Relaxed crystal structures

Bi(SeO3)Cl (P212121), relaxed in r2SCAN+rVV10:
{"group": "P2_12_12_1", "cell": {"a": 6.306, "b": 7.939, "c": 8.611}, "sites": [["Bi", "4a", 0.0323, 0.1907, 0.3304], ["Se", "4a", 0.1402, 0.097, 0.9474], ["Cl", "4a", 0.2333, 0.5191, 0.853], ["O", "4a", 0.1255, 0.8865, 0.3474], ["O", "4a", 0.1541, 0.88, 0.9602], ["O", "4a", 0.2324, 0.1551, 0.1258]]}

TmBi2O4Cl (P4/mmm), relaxed in r2SCAN+rVV10:
{"group": "P4/mmm", "cell": {"a": 3.818, "c": 8.839}, "sites": [["Tm", "1a", 0, 0, 0], ["Bi", "2h", 0.5, 0.5, 0.2785], ["O", "4i", 0, 0.5, 0.1515], ["Cl", "1b", 0, 0, 0.5]]}
